Relaxed structures: R-3 MgPdF6(0001) on R-3c Al2O3(0001)

2 cells of MgPdF6(0001) on 2 of Al2O3(0001), with [11-20] along [1-210]; the film is strained by −2.3% and −2.3% in the plane and +2.0% along its normal. The learned potential PET-MAD placed the film on the substrate, for up to three pairs of terminations. DFT then relaxed up to 6 Å on each side of the interface, with the rest of the substrate held and the rest of the film rigid, and the same atoms of each slab alone.

The interface (32 Al, 48 F, 8 Mg, 48 O and 8 Pd atoms), relaxed in r2SCAN+rVV10:
144
Lattice="4.7491 0 0 0 8.2256 0 0 0 48" pbc="T T F"
Al 0.001 2.742 7.163
Al 2.375 6.855 7.163
O 3.249 0.062 7.356
O 0.804 1.268 7.356
O 3.071 2.781 7.355
O 0.875 4.175 7.356
O 3.178 5.381 7.356
O 0.697 6.894 7.355
Al 2.375 1.37 8.238
Al 0 5.483 8.238
Al 0 0 8.502
Al 2.375 4.112 8.502
O 1.637 0.089 9.502
O 3.853 1.371 9.503
O 1.634 2.649 9.502
O 4.012 4.202 9.502
O 1.478 5.484 9.503
O 4.009 6.762 9.502
Al 0 2.741 10.377
Al 2.375 6.854 10.377
Al 2.374 1.371 10.834
Al 0 5.484 10.834
O 0.727 1.482 11.68
O 3.295 2.742 11.68
O 0.727 4.001 11.68
O 3.102 5.595 11.68
O 0.92 6.855 11.68
O 3.102 8.114 11.68
Al 0 0 12.518
Al 2.375 4.113 12.518
Al 0 2.742 13
Al 2.375 6.855 13
O 1.454 0 13.838
O 4.022 1.26 13.838
O 1.647 2.853 13.838
O 3.829 4.113 13.838
O 1.647 5.372 13.838
O 4.022 6.966 13.838
Al 2.375 1.371 14.676
Al 0 5.484 14.676
Al 0 0 15.159
Al 2.375 4.113 15.159
O 3.102 0.111 15.997
O 0.92 1.371 15.997
O 3.102 2.631 15.997
O 0.727 4.224 15.997
O 3.295 5.484 15.997
O 0.727 6.743 15.997
Al 0 2.742 16.835
Al 2.375 6.855 16.835
Al 2.375 1.371 17.318
Al 0 5.484 17.318
O 4.022 1.482 18.156
O 1.454 2.742 18.156
O 4.022 4.001 18.156
O 1.647 5.595 18.156
O 3.829 6.855 18.156
O 1.647 8.114 18.156
Al 4.747 0.008 18.981
Al 2.376 4.105 19.004
Al 4.743 2.736 19.492
Al 2.379 6.863 19.478
O 3.285 0.002 20.316
O 0.745 1.262 20.296
O 3.098 2.856 20.334
O 0.919 4.133 20.322
O 3.115 5.375 20.336
O 0.72 6.939 20.3
Al 0.01 5.479 21.17
Al 2.361 1.392 21.322
Al 4.738 8.22 21.568
Al 2.403 4.12 21.654
O 1.577 0.085 22.397
O 3.877 1.33 22.412
O 1.589 2.718 22.447
O 4.038 4.142 22.521
O 1.568 5.532 22.526
O 4.029 6.762 22.481
Al 4.745 2.594 23.223
Al 2.411 7.021 23.154
Mg 0.046 5.448 23.785
F 0.723 1.443 24.613
F 3.145 8.091 24.606
F 3.3 2.733 24.677
F 0.964 6.893 24.685
F 0.806 3.968 24.764
F 3.15 5.525 24.789
Pd 4.743 0.035 25.759
Pd 2.445 4.029 25.852
F 1.536 0.032 26.923
F 3.949 1.34 26.915
F 4.016 6.896 26.919
F 1.669 2.68 26.966
F 3.995 4.091 26.972
F 1.632 5.369 26.979
Mg 0.045 2.69 28.118
Mg 2.394 6.849 28.073
F 3.161 0.009 29.262
F 0.862 1.343 29.283
F 3.191 2.67 29.274
F 0.789 4.105 29.282
F 3.248 5.489 29.264
F 0.818 6.78 29.27
Pd 2.409 1.343 30.403
Pd 0.034 5.456 30.403
F 1.633 0.011 31.539
F 3.937 1.336 31.549
F 1.661 2.683 31.544
F 4.008 4.124 31.539
F 1.563 5.449 31.549
F 4.035 6.795 31.544
Mg 2.408 4.085 32.702
Mg 0.034 8.198 32.702
F 3.26 2.722 33.848
F 0.885 6.835 33.848
F 0.781 1.37 33.865
F 0.809 4.045 33.865
F 3.155 5.482 33.865
F 3.183 8.158 33.865
Pd 0.034 2.714 35.001
Pd 2.409 6.827 35.001
F 4.008 1.382 36.137
F 1.563 2.707 36.146
F 4.035 4.054 36.141
F 1.633 5.495 36.137
F 3.937 6.82 36.146
F 1.661 8.166 36.141
Mg 2.408 1.375 37.251
Mg 0.048 5.426 37.293
F 0.814 1.378 38.425
F 3.211 2.678 38.449
F 0.882 4.108 38.451
F 3.23 5.482 38.579
F 0.846 6.882 38.575
F 3.168 8.219 38.569
Pd 0.038 0.159 39.671
Pd 2.427 3.943 39.655
Mg 2.407 6.776 39.819
F 1.65 2.65 40.697
F 3.932 3.995 40.744
F 1.584 0.046 40.751
F 4.046 1.442 40.753
F 1.673 5.311 40.771
F 4.021 7.06 40.815

The strained slab of R-3 MgPdF6(0001) alone (48 F, 8 Mg and 8 Pd atoms), relaxed in r2SCAN+rVV10:
64
Lattice="4.7491 0 0 0 8.2256 0 0 0 30.24" pbc="T T F"
F 3.171 5.212 7.001
F 0.787 7.005 7.048
F 3.286 0.084 7.076
F 3.161 2.608 7.116
F 0.868 4.005 7.088
F 0.804 1.444 7.161
Mg 0.046 5.523 7.968
Pd 0.026 0.13 8.179
Pd 2.412 3.908 8.17
F 1.598 5.421 9.248
F 3.969 6.805 9.237
F 4.034 4.075 9.262
F 3.976 1.376 9.401
F 1.65 2.701 9.438
F 1.562 8.217 9.408
Mg 2.403 6.875 10.484
Mg 0.042 2.682 10.55
F 3.176 0 11.706
F 0.856 1.346 11.726
F 3.193 2.693 11.71
F 0.788 4.13 11.675
F 3.259 5.49 11.656
F 0.816 6.773 11.673
Pd 2.411 1.348 12.822
Pd 0.036 5.461 12.822
F 1.635 0.017 13.958
F 3.939 1.341 13.967
F 1.663 2.688 13.962
F 4.01 4.13 13.958
F 1.565 5.454 13.967
F 4.037 6.801 13.962
Mg 2.41 4.09 15.12
Mg 0.036 8.203 15.12
F 0.783 1.375 16.284
F 3.262 2.728 16.266
F 0.811 4.051 16.283
F 3.157 5.488 16.284
F 0.887 6.84 16.266
F 3.185 8.164 16.283
Pd 0.036 2.72 17.419
Pd 2.411 6.832 17.419
F 4.01 1.388 18.555
F 1.565 2.712 18.564
F 4.037 4.059 18.56
F 1.635 5.5 18.555
F 3.939 6.825 18.564
F 1.663 8.172 18.56
Mg 2.41 1.381 19.669
Mg 0.05 5.432 19.711
F 0.817 1.383 20.843
F 3.213 2.683 20.867
F 0.884 4.113 20.869
F 3.232 5.487 20.997
F 0.848 6.887 20.993
F 3.17 8.225 20.987
Pd 0.041 0.164 22.09
Pd 2.429 3.948 22.073
Mg 2.409 6.782 22.237
F 1.652 2.655 23.115
F 1.586 0.051 23.169
F 4.048 1.447 23.172
F 3.934 4.001 23.162
F 1.675 5.317 23.189
F 4.023 7.065 23.233
